Relaxed structures: InAs/Al0.375Ga0.625As0.0625Sb0.9375 on InP(001)

Each layer is strained to the substrate's lattice, and an alloy is one quasirandom cell.

A superlattice of the two layers (Al11As26Ga13In24Sb22), relaxed in r2SCAN:
96
Lattice="8.3226 0 0 0 8.3226 0 0 0 37.8221" pbc="T T T"
In 4.167 4.24 0.718
In 4.167 8.243 0.718
In 8.315 4.17 0.825
In 8.315 8.313 0.816
As 2.11 4.18 2.343
As 2.108 8.303 2.34
As 6.21 4.181 2.355
As 6.213 8.303 2.352
In 2.107 2.08 3.906
In 6.215 2.079 3.914
In 2.085 6.242 3.946
In 6.238 6.243 3.954
As 0.002 2.08 5.47
As 4.159 2.08 5.521
As 0.003 6.242 5.519
As 4.159 6.242 5.53
In 0.001 0.013 7.08
In 4.161 0.002 7.102
In 0.001 4.148 7.08
In 4.161 4.159 7.101
As 2.075 0.003 8.671
As 6.248 0.003 8.671
As 2.076 4.158 8.671
As 6.248 4.158 8.67
In 2.08 6.242 10.249
In 6.245 6.242 10.249
In 2.08 2.081 10.253
In 6.244 2.081 10.253
As 0.001 2.08 11.831
As 4.162 2.081 11.83
As 0.001 6.243 11.831
As 4.162 6.242 11.833
In 0.002 0.001 13.41
In 4.161 0.004 13.414
In 0.002 4.161 13.408
In 4.161 4.158 13.414
As 2.079 0.006 14.995
As 6.245 0.007 14.99
As 2.077 4.156 14.993
As 6.247 4.155 14.988
In 2.07 2.083 16.584
In 6.254 2.083 16.578
In 2.085 6.24 16.562
In 6.24 6.241 16.554
As 4.166 2.085 18.161
As 8.319 2.079 18.211
As 4.167 6.238 18.154
As 8.319 6.245 18.154
Ga 4.169 4.162 19.519
Al 8.32 4.19 19.522
Al 4.166 8.321 19.493
Al 8.318 8.295 19.534
Sb 2.098 4.195 21.105
Sb 6.227 4.187 21.126
Sb 2.101 8.29 21.111
Sb 6.221 8.297 21.131
Al 2.087 2.083 22.647
Ga 6.234 2.083 22.661
Al 2.196 6.241 22.763
Ga 6.138 6.241 22.759
Sb 4.165 2.081 24.244
Sb 8.319 2.087 24.233
Sb 8.318 6.235 24.236
As 4.165 6.244 24.257
Ga 4.166 4.251 25.733
Ga 4.165 8.234 25.74
Ga 8.316 4.162 25.813
Al 8.315 8.321 25.818
Sb 2.098 4.178 27.349
Sb 6.222 4.177 27.356
Sb 2.106 8.306 27.366
Sb 6.213 8.307 27.374
Ga 2.102 2.087 28.925
Ga 6.217 2.087 28.928
Ga 2.087 6.236 28.951
Ga 6.234 6.235 28.952
Sb 4.161 2.089 30.529
Sb 8.32 2.081 30.508
Sb 4.163 6.235 30.53
Sb 8.32 6.243 30.51
Al 4.162 0.002 32.116
Ga 4.164 4.16 32.112
Al 8.321 4.176 32.12
Al 8.319 8.309 32.124
Sb 2.097 4.191 33.705
Sb 6.224 4.184 33.719
Sb 2.089 8.293 33.716
Sb 6.229 8.301 33.73
Al 2.076 2.083 35.26
Ga 6.246 2.084 35.267
Al 2.194 6.238 35.37
Ga 6.143 6.239 35.36
Sb 4.166 2.08 36.822
Sb 8.317 2.084 36.841
As 4.167 6.242 36.832
Sb 8.318 6.237 36.828
